Relaxed point defects in Ba2AuP (Fm-3m)

Each is one defect in a periodic cell, named by the atoms that it adds and removes. Nearby atoms may have rearranged, and its site needn't be the most stable one. Unless it was free, the lattice is the bulk crystal's, which may come from another functional.

Ba in place of one P atom (Au12Ba25P11, charge +2, atomic moments summing to 1.1 μB), relaxed in r2SCAN+rVV10:
48
Lattice="-7.8227 0 -7.8227 -7.8227 7.8227 0 7.8227 7.8227 -7.8227" pbc="T T T"
Au -7.988 15.452 -15.453
Ba -5.832 9.794 -13.697
Ba -2.013 9.844 -13.655
Ba -5.822 13.644 -13.634
P -3.878 11.76 -11.77
Au -3.911 7.822 -11.737
P -0.035 7.781 -11.747
P -7.779 7.864 -11.73
Au -7.822 11.734 -11.737
Ba -5.799 9.877 -9.861
Ba -5.806 5.795 -9.823
Ba -1.986 5.851 -9.781
Ba -9.819 9.819 -9.843
Ba -1.943 9.781 -9.804
Ba -2.015 13.642 -9.831
Ba -5.824 13.679 -9.797
Ba -9.593 6.056 -9.604
Ba 1.79 9.632 -9.637
Au -7.651 8.006 -8.032
P -3.918 7.864 -7.859
P -7.787 11.747 -7.861
P -7.82 3.909 -7.828
P -11.731 7.819 -7.828
Au 0.003 7.823 -7.826
P 3.921 7.78 -7.796
Au -3.909 11.734 -7.826
P -0.03 11.721 -7.794
Au -3.923 3.923 -7.405
Ba -6.049 1.761 -6.057
Ba -6.06 6.072 -6.058
Ba -9.574 9.62 -6.08
Ba -1.783 6.012 -6.017
Ba -1.994 9.789 -5.857
Ba -9.807 5.825 -5.836
Ba 1.949 5.863 -5.849
Ba -5.803 9.821 -5.823
Ba -2.02 13.591 -5.791
Au -7.415 3.929 -3.956
Au -3.887 0.417 -3.925
Ba -3.906 3.906 -3.92
Au -0.401 3.885 -3.878
Au -3.928 7.403 -3.909
P -7.82 7.82 -3.917
P -3.941 11.702 -3.881
Ba -5.832 9.811 -1.996
Ba -1.756 1.746 -1.773
Ba -6.062 6.017 -1.757
Au -3.892 3.894 -0.43

Ba in place of one P atom (Au12Ba25P11, charge +4, atomic moments summing to 0.4 μB), relaxed in r2SCAN+rVV10:
48
Lattice="-7.8227 0 -7.8227 -7.8227 7.8227 0 7.8227 7.8227 -7.8227" pbc="T T T"
Au -0.226 7.596 -15.407
Ba -5.847 9.768 -13.684
Ba -2.015 9.821 -13.641
Ba -5.868 13.65 -13.649
P -0.034 7.78 -11.754
P -3.836 11.833 -11.823
Au -3.91 7.821 -11.736
P -7.784 7.863 -11.726
Au -7.821 11.733 -11.738
Ba -5.763 9.903 -9.892
Ba -5.804 5.818 -9.835
Ba -1.971 5.875 -9.793
Ba -9.772 9.812 -9.826
Ba -1.955 9.769 -9.792
Ba -2.002 13.647 -9.799
Ba -5.836 13.673 -9.787
Ba -9.543 6.095 -9.556
Ba 1.752 9.594 -9.616
Au -7.59 8.043 -8.076
P -7.783 11.749 -7.866
P -7.819 3.907 -7.828
P -11.732 7.819 -7.829
Au 0.003 7.823 -7.826
P 3.927 7.779 -7.808
P -3.922 7.863 -7.848
Au -3.909 11.733 -7.826
P -0.034 11.715 -7.788
Au -3.909 3.904 -7.329
Ba -6.094 1.722 -6.101
Ba -6.094 6.103 -6.104
Ba -9.523 9.577 -6.121
Ba -1.746 6.049 -6.041
Ba -9.753 5.839 -5.858
Ba 1.959 5.874 -5.86
Ba -5.818 9.815 -5.856
Ba -1.983 9.793 -5.866
Ba -2.057 13.562 -5.761
Au -3.883 0.51 -3.954
Au -7.337 3.934 -3.938
Ba -3.907 3.907 -3.918
Au -0.475 3.888 -3.905
Au -3.931 7.305 -3.878
P -7.82 7.82 -3.916
P -3.984 11.63 -3.83
Ba 1.938 1.976 -1.977
Ba -1.724 1.717 -1.732
Ba -6.116 6.059 -1.716
Au -3.908 3.915 -0.502

Au in place of one Ba atom (Au13Ba23P12, charge -1), loosely relaxed in r2SCAN+rVV10:
48
Lattice="-7.8227 0 -7.8227 -7.8227 7.8227 0 7.8227 7.8227 -7.8227" pbc="T T T"
Ba -1.683 9.684 -13.66
Ba -5.862 14.138 -13.698
Au -3.859 7.846 -11.759
P -3.965 11.71 -11.813
Au -7.721 11.757 -11.84
P -0.103 7.699 -11.617
Au -3.775 15.472 -11.574
Ba 1.921 9.691 -10.085
Ba -5.831 5.813 -9.795
Ba -1.988 5.834 -9.775
Ba -5.89 9.746 -9.816
Ba -9.719 9.896 -9.814
Ba -1.988 13.511 -9.756
Ba -1.948 9.79 -9.748
Ba -5.863 13.566 -9.741
Ba -5.838 1.881 -9.466
P -11.576 7.67 -8.005
Au -0.137 15.476 -7.979
Au -7.934 7.84 -7.886
Au 0.021 7.824 -7.872
P 3.955 7.777 -7.862
Au -3.935 4.005 -7.816
P -3.889 7.865 -7.85
P 0.086 11.711 -7.763
Au -3.972 11.626 -7.738
P -7.793 11.682 -7.73
P -7.603 3.806 -7.609
Ba 2.065 9.804 -5.973
Ba -2.298 1.863 -5.925
Au -5.877 3.155 -5.889
Ba -1.923 5.806 -5.9
Ba 1.945 5.954 -5.855
Ba -1.968 13.571 -5.861
Ba -9.746 5.75 -5.848
Ba -5.867 6.255 -5.849
Ba -1.939 9.726 -5.842
Ba -5.957 9.778 -5.766
P -4.138 3.811 -4.163
Au -0.038 3.831 -3.873
Au -7.805 3.925 -3.925
P -0.011 7.794 -3.895
P -3.993 11.683 -3.945
P -7.902 7.84 -3.838
Au -3.868 7.854 -3.76
Ba -5.884 5.74 -1.967
Ba -1.919 5.818 -2.014
Ba -1.961 1.923 -1.936
Au -3.868 3.911 -0.054

Au in place of one Ba atom (Au13Ba23P12, charge -3), relaxed in r2SCAN+rVV10:
48
Lattice="-7.8227 0 -7.8227 -7.8227 7.8227 0 7.8227 7.8227 -7.8227" pbc="T T T"
Ba -1.622 9.722 -13.727
Ba -5.884 14.409 -13.681
Au -3.849 7.875 -11.803
Au -7.728 11.76 -11.829
P -3.925 11.701 -11.739
P -0.197 7.67 -11.546
Au -3.712 15.428 -11.507
Ba 2.001 9.725 -10.252
Ba -9.666 5.961 -9.873
Ba -5.87 5.847 -9.812
Ba -5.899 9.744 -9.809
Ba -9.733 9.811 -9.809
Ba -1.966 13.459 -9.767
Ba -2.025 5.807 -9.718
Ba -1.964 9.73 -9.72
Ba -5.89 13.576 -9.748
Ba -5.914 1.903 -9.374
P -11.582 7.7 -8.02
Au -0.216 15.45 -8.016
P -7.902 4.058 -7.928
P 3.962 7.756 -7.885
Au 0.08 7.874 -7.878
Au -3.978 3.947 -7.812
P -3.941 7.812 -7.811
Au -7.869 7.878 -7.762
P -7.833 11.678 -7.762
P 0.015 11.686 -7.789
Au -4.005 11.602 -7.718
Au -6.021 2.349 -5.959
Ba 2.114 9.896 -6.031
Ba -9.791 5.794 -5.903
Ba -1.905 5.851 -5.872
Ba 1.948 5.927 -5.866
Ba -2.466 1.93 -5.845
Ba -5.875 5.729 -5.832
Ba -1.97 9.72 -5.824
Ba -1.971 13.567 -5.842
Ba -5.986 9.664 -5.72
Au -7.794 3.862 -3.965
Au -0.002 3.869 -3.952
P 0.062 7.877 -3.976
P 3.85 3.875 -3.89
P -3.785 4.095 -3.795
P -7.9 7.767 -3.839
Au -3.987 7.829 -3.84
Ba -1.939 2.008 -1.958
Ba -5.845 5.755 -1.901
Au -3.842 3.962 -0.066

P in place of one Ba atom (Au12Ba23P13, charge +1), loosely relaxed in r2SCAN+rVV10:
48
Lattice="-7.8227 0 -7.8227 -7.8227 7.8227 0 7.8227 7.8227 -7.8227" pbc="T T T"
Ba -1.617 9.822 -13.836
Ba -5.753 13.9 -13.833
Ba -5.714 9.865 -13.633
Au -3.737 7.875 -11.84
P 0.751 8.409 -11.837
Au -7.723 11.873 -11.808
Au 3.732 7.922 -11.702
P -3.81 11.667 -11.734
Au -0.123 11.797 -11.631
Ba -5.866 5.857 -9.896
Ba -9.734 9.749 -9.906
Ba -1.949 5.895 -9.836
Ba -1.901 9.761 -9.76
Ba -5.776 13.639 -9.773
Ba -2.11 13.767 -9.796
Ba -5.873 9.751 -9.732
Ba -5.895 1.949 -9.37
Ba 2.057 9.801 -9.316
P -8.036 4.071 -8.066
Au -3.787 4.035 -8.001
P -11.63 7.737 -7.967
P -0.047 3.929 -7.895
Au -7.868 7.794 -7.857
P -3.901 7.784 -7.863
Au -0.08 15.436 -7.907
Au -11.484 3.985 -7.817
Au -0.007 7.739 -7.807
Au -3.954 11.627 -7.792
P -0.056 11.76 -7.813
P 3.983 7.777 -7.696
Ba -5.965 5.576 -6.06
Ba -2.231 1.909 -6.029
Ba -1.953 5.848 -5.9
Ba 1.931 5.836 -5.89
Ba -1.988 9.739 -5.88
Ba -2.003 13.56 -5.915
Ba -9.794 5.952 -5.796
Ba -5.987 9.661 -5.796
P -6.257 2.478 -4.76
P -4.381 3.377 -3.984
Au -0.106 3.844 -3.953
Au -4.038 7.733 -3.977
P 0.091 7.886 -4.02
P -7.731 7.711 -3.898
P -3.968 11.654 -3.904
Ba -1.897 1.819 -2.054
Ba -1.959 5.956 -2.073
Ba -5.87 5.773 -2.004

P in place of one Ba atom (Au12Ba23P13, charge +3), loosely relaxed in r2SCAN+rVV10:
48
Lattice="-7.8227 0 -7.8227 -7.8227 7.8227 0 7.8227 7.8227 -7.8227" pbc="T T T"
Au -0.018 7.889 -15.509
Ba -5.862 9.814 -13.705
Ba -2.147 9.835 -13.741
Ba -5.73 13.939 -13.742
P 0.531 8.709 -12.375
Au 0.078 11.576 -11.765
P -4.005 11.762 -11.783
Au -7.769 11.921 -11.795
Au -3.806 7.795 -11.709
Au -3.828 15.522 -11.526
Ba -5.843 5.81 -9.783
Ba -9.717 5.994 -9.848
Ba -5.867 9.777 -9.788
Ba -9.71 9.88 -9.816
Ba -1.951 9.856 -9.756
Ba -1.868 13.576 -9.771
Ba -2.071 5.752 -9.708
Ba 2.05 9.768 -9.686
Ba -5.802 13.594 -9.71
Ba -13.563 9.67 -9.613
P -11.612 7.662 -7.95
Au -7.905 7.804 -7.87
P -3.892 7.842 -7.878
Au -0.038 7.777 -7.948
P 3.904 7.764 -7.811
Au -3.922 11.669 -7.777
Au -3.997 3.957 -7.75
P -7.818 11.651 -7.715
P 0.08 11.708 -7.712
P -7.291 3.446 -7.193
Ba -1.93 5.814 -5.932
Ba 1.948 5.908 -5.863
Ba -5.888 6.096 -5.913
Ba -10.077 9.642 -5.939
Ba -1.984 9.765 -5.861
Ba -1.945 13.648 -5.945
Ba -5.931 9.761 -5.818
P -6.178 2.375 -5.651
Ba -9.698 5.826 -5.703
P -4.695 3.485 -4.526
P 0.034 7.864 -3.969
Au -3.879 7.749 -3.879
P -7.846 7.898 -3.923
P -3.997 11.697 -3.94
Au -0.135 3.806 -3.809
Ba -6.065 5.869 -1.969
Ba -1.867 1.751 -1.9
Au -3.788 4.086 -0.165

P in place of one Ba atom (Au12Ba23P13, charge -1), relaxed in r2SCAN+rVV10:
48
Lattice="-7.8227 0 -7.8227 -7.8227 7.8227 0 7.8227 7.8227 -7.8227" pbc="T T T"
Au 0.042 7.864 -15.536
Ba -1.995 9.953 -13.711
Ba -5.686 13.788 -13.707
P 0.832 8.779 -13.386
Au -3.862 7.86 -11.81
Au -7.749 11.766 -11.785
P -3.912 3.928 -11.704
P -0.08 7.727 -11.748
P -3.911 11.754 -11.675
Au -0.108 11.777 -11.672
Au -3.832 15.495 -11.596
Ba 1.989 9.823 -10.139
Ba -5.877 5.897 -9.813
Ba -1.934 5.913 -9.842
Ba -9.723 9.754 -9.815
Ba -5.882 9.768 -9.81
Ba -1.999 9.779 -9.712
Ba -5.832 13.612 -9.686
Ba -1.978 13.643 -9.737
Ba -5.821 2.021 -9.433
Au -3.783 4.082 -7.965
P -11.601 7.717 -7.957
P -7.929 4.049 -7.949
Au 0.068 7.894 -7.895
P -3.902 7.792 -7.821
P 3.954 7.814 -7.824
Au -7.819 7.864 -7.765
P -7.86 11.71 -7.816
P 0.01 11.718 -7.824
Au -3.978 11.633 -7.732
Ba 2.042 9.842 -5.998
Ba -2.412 1.972 -5.881
Ba -5.865 5.522 -5.879
Ba -9.707 5.909 -5.916
Ba -1.897 5.875 -5.864
Ba -1.948 13.634 -5.915
Ba 1.943 5.863 -5.841
Ba -5.965 9.665 -5.77
Ba -1.993 9.771 -5.811
P 0.068 7.886 -4.01
Au 0.008 3.833 -3.931
Au -3.993 7.836 -3.908
P -3.839 4.012 -3.824
P -7.826 7.817 -3.76
Ba -1.879 5.951 -2.083
Ba -1.929 1.976 -1.96
Ba -5.844 5.853 -1.952
Au -3.872 3.97 -0.134

P in place of one Ba atom (Au12Ba23P13, charge -3), relaxed in r2SCAN+rVV10:
48
Lattice="-7.8227 0 -7.8227 -7.8227 7.8227 0 7.8227 7.8227 -7.8227" pbc="T T T"
Ba -5.761 9.92 -13.781
Ba -1.483 9.785 -13.697
Ba -5.922 14.034 -13.654
Au -3.856 7.944 -11.83
P -7.801 7.875 -11.749
P -3.878 11.7 -11.713
Au -7.8 11.794 -11.743
Au -3.838 15.541 -11.661
P -0.131 7.684 -11.59
Au -0.156 11.892 -11.554
Ba 1.952 9.796 -10.243
Ba -5.812 5.896 -9.777
Ba -9.791 6.026 -9.786
Ba -9.743 9.819 -9.798
Ba -5.903 9.783 -9.781
Ba -2.054 5.894 -9.709
Ba -1.998 9.755 -9.71
Ba -5.862 13.654 -9.719
Ba -2.096 13.704 -9.662
Ba -5.94 1.996 -9.552
P -7.942 4.074 -7.98
P -11.665 7.799 -7.889
Au 0.078 7.918 -7.869
P -0.02 11.722 -7.851
Au -0.068 15.537 -7.942
Au -3.905 3.889 -7.841
P -0.001 3.916 -7.818
P -3.982 7.887 -7.751
P 3.852 7.87 -7.75
Au -7.822 7.815 -7.739
Au -4.014 11.652 -7.707
P -5.115 1.29 -6.643
Ba -5.882 5.485 -5.861
Ba -9.8 5.823 -5.858
Ba -1.943 5.889 -5.905
Ba -1.995 13.642 -5.858
Ba -2.185 1.99 -5.813
Ba 1.903 5.926 -5.826
Ba -1.962 9.778 -5.839
Ba -5.987 9.704 -5.731
P 3.898 3.914 -3.921
Au -0.067 3.963 -3.855
P -7.851 7.738 -3.88
Au -4 7.81 -3.927
P -3.773 4.051 -3.807
Ba -1.993 1.947 -1.912
Ba -5.849 5.825 -1.92
Au -3.875 3.942 -0.038

P in place of one Ba atom (Au12Ba23P13, charge -5), loosely relaxed in r2SCAN+rVV10:
48
Lattice="-7.8227 0 -7.8227 -7.8227 7.8227 0 7.8227 7.8227 -7.8227" pbc="T T T"
Ba -1.229 9.805 -13.69
Ba -5.857 14.449 -13.68
Ba -9.816 13.616 -13.63
Au -3.843 7.987 -11.878
Au -7.707 11.766 -11.844
P -3.926 11.696 -11.691
P -0.195 7.63 -11.522
Au -0.207 11.957 -11.513
Au -3.709 15.418 -11.508
Ba 1.977 9.8 -10.495
Ba -5.836 5.891 -9.842
Ba -2 5.863 -9.788
Ba -9.718 9.804 -9.82
Ba -5.913 9.757 -9.804
Ba -1.987 9.733 -9.717
Ba -5.898 13.621 -9.735
Ba -2.154 13.494 -9.602
Ba -5.871 1.952 -9.113
P -7.991 4.157 -8.062
P -11.499 7.625 -8.063
Au -0.217 15.426 -8.035
Au -3.785 4.079 -7.944
Au 0.12 7.929 -7.89
P -0.029 3.888 -7.8
Au -7.867 7.832 -7.766
P -3.948 7.795 -7.797
P 3.925 7.787 -7.826
P -0.051 11.722 -7.783
Au -4.083 11.528 -7.623
Ba 2.212 10 -6.116
Ba -2.62 1.939 -5.851
P -5.833 1.992 -5.887
Ba -9.827 5.791 -5.905
Ba -1.876 5.893 -5.881
Ba 1.931 5.929 -5.851
Ba -5.895 5.261 -5.839
Ba -1.949 9.749 -5.826
Ba -6.065 9.544 -5.668
P 0.121 7.939 -4.036
Au 0.005 3.851 -3.936
Au -3.992 7.825 -3.889
P -3.953 11.7 -3.902
P -7.942 7.68 -3.808
P -3.684 4.152 -3.733
Ba -1.778 6.048 -2.152
Ba -1.947 1.973 -1.955
Ba -5.848 5.807 -1.91
Au -3.764 4.031 -0.188

P in place of one Ba atom (Au12Ba23P13, charge +2, atomic moments summing to 0.5 μB), loosely relaxed in r2SCAN+rVV10:
48
Lattice="-7.8227 0 -7.8227 -7.8227 7.8227 0 7.8227 7.8227 -7.8227" pbc="T T T"
Ba -2.132 9.826 -13.785
Ba -5.83 9.85 -13.725
Ba -5.764 14.115 -13.724
P 0.473 8.809 -12.287
P -4.023 11.758 -11.781
Au -7.736 11.916 -11.809
Au -3.828 7.808 -11.707
Au -3.812 15.496 -11.459
Ba -5.868 5.798 -9.785
Ba -5.871 9.749 -9.756
Ba -9.699 9.868 -9.822
Ba -1.905 9.852 -9.807
Ba -1.844 13.505 -9.821
Ba -2.03 5.782 -9.739
Ba 2.064 9.773 -9.662
Ba -5.798 13.573 -9.689
Ba -13.59 9.641 -9.41
P -11.538 7.545 -8.017
Au -11.644 4.146 -7.948
P -3.858 7.825 -7.903
Au -0.032 7.776 -7.914
Au -3.942 4.029 -7.795
P 3.947 7.726 -7.848
Au -7.957 7.845 -7.84
Au -3.918 11.625 -7.789
Au -0.152 15.554 -7.815
P -0.015 3.844 -7.701
P 0.069 11.731 -7.702
P -7.387 3.582 -7.171
Ba -2.415 1.811 -5.931
Ba -1.934 5.811 -5.89
Ba 1.958 5.912 -5.864
Ba -5.887 6.128 -5.913
Ba -1.993 9.743 -5.866
Ba -1.991 13.601 -5.918
P -6.058 2.304 -5.782
Ba -5.952 9.752 -5.782
Ba -9.682 5.809 -5.701
P -4.735 3.584 -4.429
Au -7.636 3.666 -4.064
P 0.06 7.879 -3.986
P 3.815 3.859 -3.903
P -7.862 7.913 -3.889
Au -0.103 3.783 -3.842
Au -3.885 7.801 -3.822
Ba -1.842 5.948 -2.055
Ba -6.015 5.822 -2.024
Ba -1.883 1.815 -1.917

P in place of one Ba atom (Au12Ba23P13, charge -2, atomic moments summing to 0.5 μB), relaxed in r2SCAN+rVV10:
48
Lattice="-7.8227 0 -7.8227 -7.8227 7.8227 0 7.8227 7.8227 -7.8227" pbc="T T T"
Ba -5.761 9.908 -13.783
Ba -1.498 9.778 -13.699
Ba -5.966 14.066 -13.677
Au -3.858 7.924 -11.811
Au -7.79 11.803 -11.755
P -7.811 7.873 -11.737
P -3.906 11.71 -11.736
Au -3.858 15.595 -11.711
P -0.146 7.686 -11.581
Au -0.168 11.878 -11.565
Ba 1.924 9.807 -10.206
Ba -5.785 5.865 -9.753
Ba -9.763 6.009 -9.816
Ba -9.757 9.837 -9.771
Ba -5.915 9.774 -9.795
Ba -2.061 5.851 -9.68
Ba -2.015 9.757 -9.703
Ba -5.864 13.661 -9.734
Ba -2.129 13.691 -9.709
Ba -6.013 1.962 -9.636
P -7.926 4.071 -7.966
Au -0.124 15.504 -7.999
Au -11.745 3.999 -7.852
P -11.646 7.816 -7.91
Au 0.064 7.907 -7.873
P -0.017 11.761 -7.853
P -0.003 3.922 -7.809
Au -7.797 7.78 -7.757
P -3.957 7.852 -7.755
P 3.875 7.877 -7.768
Au -4.014 11.675 -7.716
Au -4.043 3.676 -7.633
P -4.904 1.441 -6.7
Ba -9.811 5.8 -5.861
Ba -1.966 5.872 -5.893
Ba -1.965 1.956 -5.762
Ba -5.922 5.591 -5.835
Ba 1.893 5.945 -5.823
Ba -5.925 9.706 -5.774
Ba -1.924 9.781 -5.838
Ba -2.019 13.631 -5.843
P 3.888 3.888 -3.888
Au -3.977 7.842 -3.902
P -3.78 4.035 -3.834
Au -0.024 3.966 -3.85
P -7.867 7.751 -3.848
Ba -5.851 5.812 -1.965
Ba -2.038 1.994 -1.893

P in place of one Au atom (Au11Ba24P13, charge +2, atomic moments summing to 0.9 μB), loosely relaxed in r2SCAN+rVV10:
48
Lattice="-7.8227 0 -7.8227 -7.8227 7.8227 0 7.8227 7.8227 -7.8227" pbc="T T T"
Ba -5.839 9.749 -13.656
Ba -5.947 13.701 -13.697
Ba -1.932 9.983 -13.518
Ba -9.7 13.456 -13.48
Au -3.855 7.796 -11.765
P -4.038 11.741 -11.753
P 0.009 7.809 -11.69
Au 3.893 7.832 -11.716
Au -7.742 11.606 -11.636
Ba -1.92 13.527 -9.986
Ba -5.86 5.878 -9.763
Ba -1.906 9.746 -9.759
Ba -9.805 9.752 -9.767
Ba 1.954 9.822 -9.838
Ba -5.856 13.65 -9.793
Ba -1.956 5.842 -9.745
Ba -5.84 9.746 -9.734
Au -3.961 3.892 -7.84
P 0.028 3.922 -7.814
P -7.834 3.962 -7.829
P -11.835 7.804 -7.809
Au -7.857 7.847 -7.829
P -3.827 7.849 -7.847
Au 0.117 7.817 -7.82
P 4.636 7.799 -7.805
P 6.792 7.804 -7.804
P 0.033 11.666 -7.812
Au 3.878 11.707 -7.841
Au -3.869 11.772 -7.817
Ba -5.945 1.891 -5.939
Ba -2.007 2.004 -5.901
Ba -1.976 5.845 -5.865
Ba -9.792 5.897 -5.924
Ba -5.862 5.929 -5.909
Ba -5.857 9.756 -5.878
Ba 1.983 5.867 -5.847
Ba -1.961 9.758 -5.838
Au -7.675 3.953 -3.96
Au 0.04 4.002 -3.986
P -7.854 7.836 -3.966
P 3.829 3.863 -3.868
P -4.037 3.957 -3.949
Au -3.954 7.831 -3.884
P 0.006 7.816 -3.938
Ba -1.916 2.139 -2.141
Ba 1.856 1.973 -1.961
Ba -1.998 5.914 -1.988
Ba -5.945 5.92 -1.905

P in place of one Au atom (Au11Ba24P13, charge +3, atomic moments summing to 0.4 μB), relaxed in r2SCAN+rVV10:
48
Lattice="-7.8227 0 -7.8227 -7.8227 7.8227 0 7.8227 7.8227 -7.8227" pbc="T T T"
Ba -5.939 13.702 -13.7
Ba -5.867 9.753 -13.639
Ba -1.949 9.994 -13.496
Ba -9.696 13.456 -13.461
Au -3.87 7.799 -11.77
P -4.04 11.741 -11.753
P 0.001 7.811 -11.699
Au 3.889 7.828 -11.701
Au -7.747 11.61 -11.618
Ba -1.918 13.526 -10.018
Ba 1.946 9.823 -9.854
Ba -5.873 5.884 -9.758
Ba -9.806 9.749 -9.763
Ba -5.867 13.656 -9.785
Ba -1.96 5.839 -9.745
Ba -5.835 9.746 -9.731
Ba -1.909 9.748 -9.748
P -3.816 7.858 -7.855
P -7.827 3.936 -7.832
Au -3.961 3.898 -7.839
P -11.819 7.796 -7.807
Au -7.849 7.849 -7.83
Au 0.122 7.824 -7.823
P 4.68 7.779 -7.801
P 6.806 7.796 -7.776
P -7.789 11.738 -7.813
P 0.028 11.679 -7.82
Au 3.875 11.68 -7.833
Au -3.861 11.806 -7.831
Ba -5.953 1.877 -5.958
Ba -1.999 2.004 -5.901
Ba -1.977 5.849 -5.864
Ba -9.787 5.898 -5.938
Ba -5.858 5.93 -5.915
Ba 1.981 5.865 -5.853
Ba -5.859 9.76 -5.875
Ba -1.971 9.766 -5.838
Au -7.657 3.961 -3.977
Au 0.038 4.004 -3.98
P -7.86 7.839 -3.974
P -4.053 3.948 -3.947
P 3.822 3.87 -3.874
Au -3.952 7.826 -3.886
P -0.007 7.822 -3.946
Ba -1.91 2.13 -2.13
Ba 1.87 1.967 -1.969
Ba -1.995 5.902 -1.991
Ba -5.949 5.934 -1.896

P in place of one Au atom (Au11Ba24P13, charge +1, atomic moments summing to 0.5 μB), relaxed in r2SCAN+rVV10:
48
Lattice="-7.8227 0 -7.8227 -7.8227 7.8227 0 7.8227 7.8227 -7.8227" pbc="T T T"
Ba -5.821 9.737 -13.663
Ba -5.979 13.71 -13.701
Ba -1.917 9.952 -13.522
Ba -9.681 13.53 -13.521
Au -3.946 15.637 -11.761
Au -3.861 7.812 -11.73
P -4.035 11.738 -11.75
P 0.031 7.811 -11.622
Au -7.738 11.623 -11.647
Ba -1.911 13.564 -9.993
Ba -1.96 5.839 -9.753
Ba -5.86 5.881 -9.76
Ba -9.81 9.75 -9.778
Ba -1.899 9.757 -9.755
Ba 2.001 9.812 -9.816
Ba -5.829 13.66 -9.771
Ba -5.842 9.754 -9.735
Au -3.973 3.876 -7.846
P 0.018 3.921 -7.81
P -7.831 3.99 -7.832
P -11.842 7.818 -7.831
Au -7.872 7.841 -7.835
P -3.823 7.842 -7.837
Au 0.113 7.816 -7.812
P 4.592 7.792 -7.815
P 6.825 7.81 -7.811
P 0.04 11.639 -7.814
Au 3.881 11.729 -7.819
Au -3.855 11.78 -7.823
Ba -5.97 1.879 -5.94
Ba -2.018 2.007 -5.886
Ba -9.796 5.882 -5.925
Ba -5.86 5.926 -5.906
Ba -1.969 5.851 -5.868
Ba -5.848 9.756 -5.892
Ba 2.013 5.867 -5.844
Ba -1.97 9.779 -5.827
Au -7.666 3.941 -3.95
P -4.048 3.954 -3.956
Au 0.032 4.001 -3.98
P -7.839 7.831 -4.028
P 3.822 3.862 -3.856
Au -3.96 7.833 -3.883
P 0.009 7.816 -3.932
Ba -1.905 2.07 -2.1
Ba 1.81 1.955 -1.967
Ba -2.02 5.896 -1.999
Ba -5.963 5.926 -1.905

One Au vacancy (Au22Ba46P23, charge +1), relaxed in r2SCAN+rVV10:
91
Lattice="-7.8227 11.734 -3.9113 -11.734 -7.8227 3.9113 7.8227 3.9113 11.734" pbc="T T T"
Ba -9.816 9.738 -1.917
Ba -5.831 9.741 -1.917
P -15.757 3.908 -0.002
Au -11.735 3.909 -0.005
P -7.827 3.915 -0.008
Au -3.93 3.924 -0.001
P -11.747 7.81 0.011
Au -7.824 7.818 0.012
P -3.905 7.814 0.002
Ba -5.867 -1.95 1.95
Ba -13.686 1.963 1.947
Ba -1.946 5.866 1.95
Ba -13.684 -1.959 1.964
Ba -9.783 -1.96 1.96
Ba -9.776 1.961 1.96
Ba -5.863 1.954 1.952
Ba -1.987 1.993 1.992
Ba -13.697 5.858 1.952
Ba -9.775 5.861 1.957
Ba -5.87 5.867 1.963
Ba -9.774 9.787 1.951
Ba -5.87 9.783 1.954
P 0.002 0.005 3.8
P -11.733 -4.023 3.914
Au -7.81 -3.897 3.911
Au -11.732 0.002 3.907
P -7.823 -0.006 3.903
Au -3.917 0.004 3.917
Au -15.631 3.911 3.928
P -11.737 3.905 3.913
Au -7.819 3.912 3.915
P -3.911 3.912 3.914
Au 0.001 3.92 3.926
Au -11.737 7.822 3.899
P -7.833 7.83 3.91
Au -3.906 7.826 3.906
P 0 7.823 3.911
P -3.915 11.731 3.905
Ba -1.992 13.656 5.831
Ba -9.742 -5.833 5.902
Ba -9.786 -1.955 5.867
Ba -5.867 -1.951 5.864
Ba 1.946 1.946 5.868
Ba -13.693 1.951 5.87
Ba -9.768 1.954 5.866
Ba -5.87 1.953 5.869
Ba -1.947 1.953 5.868
Ba -13.68 5.877 5.866
Ba -9.786 5.87 5.866
Ba -5.864 5.87 5.864
Ba -1.965 5.869 5.867
Ba 1.959 5.872 5.864
Ba -5.867 9.774 5.869
Ba -1.948 9.778 5.866
P -7.819 -3.908 7.828
Au -7.827 -0.003 7.828
P -3.901 -0.007 7.823
Au 0.004 0.001 7.835
Au -11.735 3.903 7.807
P -7.822 3.91 7.82
Au -3.915 3.911 7.819
P 0.004 3.918 7.821
Au 3.897 3.912 7.806
Au -7.817 7.819 7.817
P -3.911 7.83 7.831
Au -0.001 7.821 7.826
Au -3.924 11.72 7.823
P -0.001 11.846 7.82
P -11.736 7.818 7.933
Ba -9.747 5.83 9.741
Ba -5.864 -1.96 9.78
Ba -1.96 -1.964 9.782
Ba -9.788 1.957 9.784
Ba -5.864 1.956 9.771
Ba -1.959 1.962 9.776
Ba 1.963 1.965 9.781
Ba -5.87 5.869 9.782
Ba -1.958 5.862 9.773
Ba 1.952 5.86 9.786
Ba -5.866 9.773 9.784
Ba -1.951 9.783 9.773
Ba 1.95 9.782 9.77
P -7.829 0.009 11.732
Au -3.909 0.004 11.722
P 0.013 0.013 11.722
Au -7.804 3.899 11.734
P -3.907 3.908 11.741
Au 0.001 3.914 11.739
P 4.023 3.915 11.735
Ba -1.918 -1.915 13.65
Ba -5.903 -1.918 13.65
